Relaxed surfaces of EuAlGeH (P3m1)

Miller indices refer to the conventional cell with roughly a = 4.3 Å, c = 4.6 Å. A slab's termination, or an adsorbate's site, needn't be the most stable one. Unless it was free, the lattice is the bulk crystal's, which may come from another functional.

A (0001) slab (3 Al, 3 Eu, 3 Ge and 3 H atoms, net moment 21 μB), relaxed in r2SCAN with the first 4 atoms held:
12
Lattice="4.2129 0 0 -2.1065 3.6485 0 0 0 27.8163" pbc="T T F"
Al 0 2.432 12.432
Ge 2.106 1.216 12.878
Eu 0 0 14.971
H 0 2.432 15.385
Al 0 2.432 7.759
Ge 2.106 1.216 8.115
Eu 0 0 10.271
H 0 2.432 10.688
Al 0 2.432 17.125
Ge 2.106 1.216 17.618
Eu 0 0 19.653
H 0 2.432 20.453

A (01-11) slab (4 Al, 4 Eu, 4 Ge and 4 H atoms, net moment 26 μB), relaxed in r2SCAN with the first 8 atoms held:
16
Lattice="4.2129 0 0 -2.1065 5.9512 0 0 0 25.1794" pbc="T T F"
Al 0 4.688 10.612
Eu 2.106 2.234 10.978
Ge 2.106 5.787 11.3
H 0 3.307 11.685
Al 0 0.974 13.495
Eu 0 4.471 13.86
Ge 2.106 2.072 14.182
H 2.106 5.544 14.567
Al 2.106 2.424 7.65
Eu 0 0.018 8.205
Ge 0 3.556 8.345
H 2.106 1.052 8.8
Al 2.106 3.258 16.512
Eu 0 0.773 16.684
Ge 0 4.47 17.003
H 2.106 1.797 17.385

A (10-11) slab (4 Al, 4 Eu, 4 Ge and 4 H atoms, net moment 26 μB), relaxed in r2SCAN with the first 6 atoms held:
16
Lattice="4.2129 0 0 2.1065 5.9512 0 0 0 26.4139" pbc="T T F"
Al 2.106 4.675 11.685
Eu 2.106 1.475 12.28
Ge 4.213 4.282 12.919
H 4.213 1.057 13.495
Al 4.213 2.438 14.567
Eu 2.106 5.189 15.163
H 4.213 5.443 7.784
Al 2.106 0.853 8.734
Eu 4.213 3.668 9.455
Ge 4.213 0.614 10.101
H 2.106 3.301 10.583
Ge 2.106 1.981 15.799
H 4.213 4.718 16.279
Al 2.106 0.127 17.503
Eu 4.213 2.935 17.953
Ge 2.106 5.327 18.563

A (21-31) slab (8 Al, 8 Eu, 8 Ge and 8 H atoms, net moment 56 μB), relaxed in r2SCAN with the first 12 atoms held:
32
Lattice="6.313 0 0 -0.7156 8.651 0 0 0 25.5539" pbc="T T F"
Ge 5.442 3.396 10.943
H -0.41 6.848 11.208
Al 0.893 7.906 11.7
Eu 2.093 2.727 11.973
Ge 2.631 6.241 12.267
H 3.807 1.042 12.531
Al 5.11 2.1 13.023
Eu 5.595 5.571 13.297
Ge 0.535 0.435 13.59
H 0.996 3.887 13.854
Al 2.298 4.945 14.346
Eu 2.783 8.416 14.62
Ge 4.087 6.047 8.039
Eu 3.502 2.895 8.193
Al 2.596 7.869 8.153
H 5.232 1.314 8.471
Al 0.275 2.362 8.826
Eu 0.621 5.59 9.363
Ge 1.89 0.552 9.584
H 2.387 4.006 9.933
Al 3.701 5.153 10.356
Eu 4.293 8.611 10.678
Ge 3.946 3.179 14.904
H 4.526 6.718 15.099
Al -0.467 7.781 15.719
Eu 0.678 2.702 15.993
Ge 1.121 5.955 16.34
Eu 4.156 5.481 17.111
Al 3.951 2.128 17.213
Ge 4.286 8.559 17.573
H 2.428 2.449 17.768
H 4.918 3.301 17.935

A (11-22) slab (7 Al, 7 Eu, 7 Ge and 7 H atoms, net moment 47 μB), relaxed in r2SCAN with the first 12 atoms held:
28
Lattice="6.313 0 0 0 7.297 0 0 0 25.2746" pbc="T T F"
Al 5.11 4.865 10.868
Eu 2.093 3.649 10.993
Ge 5.442 2.432 11.166
H 2.402 1.216 11.269
Al 3.704 1.216 12.436
Eu 0.688 0 12.562
Ge 4.037 6.081 12.734
H 0.996 4.865 12.838
Al 2.298 4.865 14.005
Eu 5.595 3.649 14.131
Ge 2.631 2.432 14.303
H 5.903 1.216 14.407
Al 1.952 4.843 7.941
Ge 2.054 2.425 7.969
Eu 4.946 3.616 8.001
H 5.191 1.303 8.168
Al 0.258 1.219 9.166
Eu 3.519 0.067 9.393
Ge 0.482 6.064 9.513
H 3.784 4.897 9.653
Eu 4.175 0.152 15.774
Ge 1.119 6.066 15.824
Al 1.007 1.262 15.88
H 2.374 1.31 17.024
Al 5.864 4.791 17.147
Eu 2.723 3.581 17.192
Ge 5.632 2.448 17.306
H 4.454 5.621 17.534

A (02-21) slab (7 Al, 7 Eu, 7 Ge and 7 H atoms, net moment 47 μB), relaxed in r2SCAN with the first 10 atoms held:
28
Lattice="4.2129 0 0 -2.1065 10.0864 0 0 0 27.0136" pbc="T T F"
H 0 2.142 11.764
Ge 2.106 4.629 12.104
Eu 0 7.02 12.481
Al 2.106 9.476 12.832
H 2.106 7.846 13.465
Ge 2.106 0.246 13.804
Eu 0 2.636 14.181
Al 2.106 5.093 14.533
H 2.106 3.462 15.165
Ge 0 5.949 15.505
Al 2.106 2.543 8.129
H 2.106 0.929 8.381
Ge 0 3.716 8.491
Eu 2.106 5.893 9.247
Al 0 8.246 9.309
H 0 6.633 10.093
Ge 2.106 8.989 10.396
Eu 2.106 1.206 10.876
Al 0 3.777 11.055
Eu 2.106 8.344 15.881
Al 2.107 0.819 16.228
H 0 9.206 16.755
Ge 0 1.531 17.414
Eu 2.106 3.988 17.531
Al 0 6.414 18.064
H 0 4.761 18.493
Ge 2.106 7.424 18.922
Eu 0 9.569 19.028

A (12-32) slab (9 Al, 9 Eu, 9 Ge and 9 H atoms, net moment 25.2 μB), relaxed in r2SCAN with the first 16 atoms held:
36
Lattice="6.313 0 0 0.6902 9.6242 0 0 0 25.8605" pbc="T T F"
Eu 3.499 7.577 10.807
H 5.213 5.812 10.994
Al 4.42 0.738 11.298
Ge 6.848 8.611 11.469
Eu 1.403 1.742 11.996
H 3.807 9.601 12.183
Al 3.014 4.527 12.488
Ge 4.752 2.776 12.658
Eu 6.31 5.531 13.186
H 1.712 3.766 13.373
Al 1.608 8.316 13.677
Ge 3.346 6.566 13.848
Eu 4.905 9.32 14.375
H 6.619 7.555 14.562
Al 5.825 2.481 14.867
Ge 1.251 0.731 15.037
H 2.405 8.692 6.82
Al 3.767 8.492 7.716
Ge 5.231 6.622 7.851
H 0.229 2.461 8.156
Eu 6.961 9.495 8.372
Al 1.666 2.79 8.948
Ge 3.242 0.953 9.072
Eu 4.845 3.894 9.54
Al 6.462 6.621 9.998
Ge 1.834 4.789 10.269
Eu 2.768 3.49 15.625
H 4.506 1.679 15.726
Al 4.467 6.197 16.22
Ge 6.199 4.403 16.376
Eu 1.435 7.295 16.704
H 3.043 5.539 16.885
Al 2.489 0.506 17.311
Ge 4.928 8.358 17.374
Eu 5.681 1.33 17.677
H 1.791 9.432 18.064
